Relaxed point defects in Cd3BeSe4 (P-43m)

Each is one defect in a periodic cell, named by the atoms that it adds and removes. Nearby atoms may have rearranged, and its site needn't be the most stable one. Unless it was free, the lattice is the bulk crystal's, which may come from another functional.

One interstitial Ag atom (AgBe2Cd6Se8, net moment 0.9 μB), relaxed in r2SCAN+rVV10 with the lattice free:
17
Lattice="-5.9214 -5.9214 0 0 5.9214 5.9214 11.8429 11.8429 -11.8429" pbc="T T T"
Se 4.597 7.247 -7.241
Se 7.212 10.553 -7.202
Be 5.924 11.841 -5.914
Se 4.636 10.553 -4.626
Se 7.212 13.129 -4.626
Cd 0.019 2.959 -2.953
Cd 2.963 5.903 -2.953
Ag 2.963 8.881 -2.953
Se -1.285 1.287 -1.281
Se 1.33 4.593 -1.319
Be 0.003 5.92 0.008
Cd 2.963 8.881 0.024
Se -1.324 4.593 1.335
Se 1.33 7.247 1.335
Cd -2.958 0.015 2.968
Cd -0.014 2.959 2.968
Cd -2.958 2.959 5.912

One interstitial Cu atom (Be8Cd24CuSe32), relaxed in r2SCAN+rVV10 with the lattice free:
65
Lattice="-11.785 -0.0005 0.0008 -0.0007 -0.0007 11.6863 11.7847 11.7848 11.6846" pbc="T T T"
Cd -8.761 0.014 2.913
Cd -3.015 0.014 2.916
Cu 0.02 0.027 2.907
Se -7.197 1.342 4.542
Se -1.329 1.348 4.546
Be -5.887 0.012 5.843
Cd 2.958 2.965 5.849
Be 0.005 0.012 5.871
Cd -3.002 3.023 5.885
Se 1.325 1.332 7.141
Se -4.568 1.32 7.15
Se -1.3 4.587 7.152
Se 4.583 4.59 7.15
Cd -8.844 0.012 8.759
Cd -2.931 0.012 8.758
Cd 0.006 2.948 8.758
Cd -5.886 2.956 8.757
Cd -2.937 5.906 8.758
Cd 2.95 5.906 8.756
Se -7.204 1.32 10.363
Se -1.314 1.331 10.374
Se -4.571 4.59 10.364
Se 1.314 4.588 10.363
Se -1.301 7.224 10.365
Se 4.583 7.221 10.363
Be 0.007 0.013 11.645
Cd 3.022 3.028 11.626
Cd 8.784 8.791 11.631
Be -5.888 0.012 11.674
Cd -2.948 2.964 11.666
Be 0.006 5.904 11.673
Be 5.9 5.907 11.673
Cd 2.958 8.844 11.665
Se -4.579 1.342 12.974
Se 1.346 1.353 12.961
Se -1.324 4.594 12.973
Se 4.6 4.607 13.003
Se 1.336 7.213 12.973
Se 7.201 7.208 13.001
Se 4.588 10.468 12.972
Se 10.458 10.465 12.971
Cd -5.887 2.956 14.602
Cd 0.007 3.03 14.599
Cd -2.939 5.904 14.6
Cd 2.95 5.905 14.601
Cd 0.007 8.776 14.601
Cd 5.898 8.853 14.599
Se -4.585 4.604 16.2
Se 1.335 4.594 16.227
Se -1.324 7.213 16.228
Se 4.598 7.206 16.199
Se 1.341 10.462 16.232
Se 7.207 10.468 16.227
Be 0.005 5.904 17.528
Be 5.898 5.905 17.527
Cd 8.837 8.844 17.534
Cd 3.016 8.789 17.571
Se 1.313 7.223 18.836
Se 7.214 7.22 18.837
Se 4.58 10.491 18.837
Se 10.471 10.478 18.826
Cd 0.005 8.86 20.443
Cd 5.899 8.854 20.444
Se 1.324 10.477 22.059
Se 7.217 10.49 22.05

One interstitial P atom (Be8Cd24PSe32, net moment 1 μB), relaxed in r2SCAN+rVV10 with the lattice free:
65
Lattice="11.7522 0.081 0.0543 0.0812 11.7522 0.0544 11.8879 11.8877 11.9095" pbc="T T T"
Cd 8.876 2.996 0.093
Be 5.97 5.967 0.081
Cd 2.999 8.874 0.093
Se 7.206 1.37 1.342
Se 1.373 7.204 1.342
Se 10.314 10.311 1.274
Se 10.534 4.595 1.418
Se 4.688 4.686 1.353
Se 7.236 7.234 1.447
Se 4.598 10.531 1.418
Se 12.412 12.41 1.727
P 2.121 2.119 1.995
Cd 5.973 3.053 2.974
Cd 3.056 5.97 2.975
Cd 8.95 5.977 3.032
Cd 5.979 8.947 3.032
Cd 11.829 8.968 2.99
Cd 8.971 11.826 2.99
Cd 14.988 11.91 3.352
Cd 11.912 14.985 3.352
Se 7.289 4.668 4.626
Se 4.67 7.286 4.626
Se 10.55 7.333 4.65
Se 7.335 10.548 4.65
Se 13.18 10.526 4.688
Se 10.528 13.177 4.688
Se 13.225 4.851 4.789
Se 4.854 13.223 4.789
Be 5.983 5.981 5.952
Be 11.856 6.086 6.038
Cd 8.92 8.918 5.975
Cd 14.809 8.951 6.032
Be 6.089 11.854 6.038
Be 11.867 11.864 5.992
Cd 8.954 14.806 6.032
Cd 14.88 14.877 6.074
Se 7.295 7.293 7.282
Se 10.544 10.541 7.299
Se 16.444 10.604 7.314
Se 13.208 13.205 7.28
Se 10.606 16.441 7.314
Se 7.354 13.185 7.354
Se 16.508 16.505 7.4
Se 13.269 19.103 7.409
Cd 11.837 8.926 8.934
Cd 8.929 11.835 8.934
Cd 14.829 11.926 8.924
Cd 11.929 14.826 8.924
Cd 17.716 8.988 8.951
Cd 17.821 14.902 9.037
Cd 8.991 17.713 8.951
Cd 14.904 17.818 9.037
Se 13.204 10.535 10.49
Se 10.538 13.202 10.49
Se 19.018 10.618 10.579
Se 16.453 13.233 10.563
Se 13.235 16.451 10.563
Se 10.621 19.016 10.579
Se 19.151 16.508 10.667
Se 16.511 19.148 10.667
Be 11.695 11.692 11.654
Cd 14.983 14.98 11.841
Be 17.75 11.946 11.935
Be 11.949 17.747 11.935
Cd 20.614 20.612 11.864

One interstitial F atom (Be8Cd24FSe32), relaxed in r2SCAN+rVV10 with the lattice free:
65
Lattice="11.7372 0.0026 -0.0026 0.0026 11.7372 0.0026 11.7372 11.7425 11.7372" pbc="T T T"
Be 0.666 5.206 0.652
Se 7.175 1.322 1.29
Se 10.321 4.522 1.336
Se 4.608 4.582 1.276
Se 7.2 7.225 1.286
Se 1.353 7.288 1.339
Se 4.553 10.435 1.292
Se 10.387 10.412 1.286
Se 1.293 13.001 1.279
F 1.531 4.341 1.517
Cd 5.87 2.955 2.903
Cd 2.948 5.887 2.933
Cd 8.788 5.915 2.936
Cd 5.86 8.807 2.907
Cd 11.697 8.824 2.936
Cd 2.92 11.74 2.906
Cd 8.805 11.752 2.907
Cd 11.725 14.664 2.933
Se 7.175 4.569 4.536
Se 7.165 10.447 4.519
Se 13.044 10.437 4.536
Se 4.536 13.076 4.522
Se 4.566 7.2 4.552
Se 10.417 7.195 4.563
Se 10.412 13.046 4.552
Se 13.03 16.322 4.594
Cd 8.785 8.827 5.836
Cd 14.659 8.81 5.843
Be 5.855 11.757 5.841
Cd 8.805 14.691 5.846
Be 5.865 5.874 5.851
Be 11.738 11.747 5.851
Cd 14.657 14.695 5.855
Be 11.745 17.607 5.901
Se 7.157 7.216 7.143
Se 16.27 10.449 7.148
Se 10.397 10.455 7.143
Se 13.037 7.227 7.183
Se 7.165 13.079 7.151
Se 13.044 13.062 7.161
Se 10.387 16.312 7.186
Se 16.29 16.308 7.161
Cd 11.641 8.812 8.786
Cd 17.587 8.83 8.768
Cd 8.785 11.762 8.77
Cd 14.659 11.755 8.788
Cd 11.697 14.662 8.774
Cd 17.597 14.693 8.788
Cd 8.803 17.708 8.789
Cd 14.69 17.655 8.774
Se 13.09 16.262 10.307
Se 13.037 10.415 10.371
Se 18.895 10.457 10.38
Se 10.417 13.035 10.403
Se 16.303 13.049 10.395
Se 18.937 16.315 10.371
Se 16.317 18.935 10.403
Se 10.395 18.957 10.381
Cd 20.54 20.551 11.627
Be 17.603 11.749 11.721
Cd 14.685 14.667 11.708
Cd 20.525 14.664 11.68
Be 17.652 17.609 11.729
Cd 14.69 20.564 11.682
Be 11.745 23.437 11.731

One interstitial O atom (Be8Cd24OSe32), relaxed in r2SCAN+rVV10 with the lattice free:
65
Lattice="11.7308 -0.0369 0.0372 -0.0369 11.7471 -0.0281 11.731 11.6821 11.7562" pbc="T T T"
Cd 2.745 3.139 0.042
Be 5.862 5.834 0.029
Be 11.662 5.887 0.032
Cd 2.964 8.807 0.032
Cd 8.742 8.818 0.03
Be 0.017 11.742 -0.021
Cd 8.826 2.869 0.063
Be 5.725 11.637 0.085
Se 4.556 4.515 1.345
Se 7.203 7.117 1.348
Se 1.295 7.186 1.301
Se 10.422 10.393 1.327
Se 1.355 13.039 1.295
Se 7.141 13.015 1.312
Se 10.435 4.502 1.36
Se 4.59 10.212 1.508
Cd 2.916 5.868 2.917
Cd 2.964 11.69 2.912
Cd 8.744 11.691 2.906
Cd 5.841 14.62 2.931
Cd 11.727 14.606 2.932
Cd 8.811 5.801 2.975
Cd 11.716 8.764 2.957
Cd 5.929 8.639 3.082
Se 10.367 12.997 4.515
Se 13.049 4.502 4.584
Se 10.422 7.134 4.586
Se 7.204 10.372 4.604
Se 13.026 10.384 4.571
Se 16.279 12.972 4.614
Se 7.134 16.251 4.56
Se 16.247 7.056 4.665
Be 11.664 11.688 5.834
Cd 8.787 14.635 5.835
Cd 8.812 8.745 5.92
Cd 14.646 8.766 5.888
Be 17.593 11.655 5.924
Cd 14.644 14.627 5.85
Be 17.55 17.519 5.921
Be 11.7 17.568 5.872
Se 12.921 13.056 7.096
Se 13.049 7.137 7.219
Se 16.287 10.337 7.241
Se 10.435 10.361 7.219
Se 7.233 12.978 7.19
Se 16.245 16.213 7.227
Se 10.372 16.263 7.177
Se 18.866 18.842 7.226
Cd 14.478 11.639 8.62
Cd 17.785 14.704 8.736
Cd 11.671 14.636 8.803
Cd 8.788 17.604 8.806
Cd 14.644 17.59 8.812
Cd 11.726 20.508 8.834
Cd 20.557 11.622 8.889
Cd 17.572 20.47 8.856
Se 15.859 13.404 10.036
Se 12.919 16.346 10.382
Se 13.086 22.107 10.438
Se 10.456 12.984 10.456
Se 18.964 16.212 10.499
Se 16.279 18.825 10.468
Se 22.096 18.89 10.481
Se 18.869 22.093 10.46
O 16.266 12.188 11.27

One interstitial B atom (BBe8Cd24Se32, net moment 0.5 μB), relaxed in r2SCAN+rVV10 with the lattice free:
65
Lattice="-11.7567 -0.0407 0.0407 -0.0407 -0.0499 11.7764 11.7567 11.7692 11.6858" pbc="T T T"
Cd -2.925 0.003 2.914
Se -7.176 1.325 4.529
Se -1.308 1.307 4.542
Cd 2.664 2.692 5.65
Cd -2.921 2.955 5.835
Be -5.885 -0.012 5.871
B -6.754 4.863 6.836
Se -1.274 4.56 7.141
Se -4.542 1.314 7.16
Se -10.544 1.16 7.253
Se -7.889 3.818 7.882
Cd -2.922 5.866 8.746
Cd -0.057 2.903 8.798
Cd 2.665 6.053 9.01
Cd -5.72 2.637 9.065
Se 4.582 7.215 10.335
Se -1.352 1.271 10.431
Se -4.543 4.542 10.388
Se -1.307 7.159 10.393
Se 1.214 4.489 10.499
Se -7.259 1.149 10.553
Be -5.884 5.832 11.713
Cd -2.925 8.788 11.696
Cd 2.936 8.793 11.709
Be 5.883 11.704 11.727
Be -11.795 -0.09 11.791
Cd -8.848 2.853 11.811
Cd -2.969 2.89 11.756
Be -0.054 5.837 11.767
Se 4.559 4.559 12.982
Se 1.313 7.162 13.024
Se 7.194 7.207 12.957
Se -1.309 10.411 13.018
Se 4.556 10.411 13.019
Se -4.591 1.257 13.069
Se 1.276 1.269 13.07
Se -1.353 4.516 13.062
Cd -2.944 5.877 14.638
Cd 2.968 5.876 14.635
Cd 0.005 8.786 14.642
Cd 5.899 8.822 14.607
Cd 2.936 11.721 14.636
Cd -5.894 2.906 14.665
Cd -0.051 2.891 14.682
Se -4.521 4.517 16.233
Se 4.591 7.22 16.209
Se 7.194 10.473 16.222
Se 1.315 4.55 16.25
Se -1.307 7.159 16.27
Se 1.312 10.405 16.267
Be -5.776 5.887 17.542
Cd 8.812 8.833 17.511
Be -0.017 5.83 17.598
Cd 2.968 8.796 17.552
Be -0.055 11.662 17.591
Se 1.315 7.178 18.879
Se 7.236 7.237 18.871
Se 4.559 10.447 18.87
Se 10.403 10.408 18.872
Cd -0.052 8.747 20.537
Cd 5.864 8.806 20.482
Cd 2.908 11.659 20.535
Cd 8.788 11.715 20.497
Se 7.166 10.403 22.132
Se 1.275 10.359 22.159
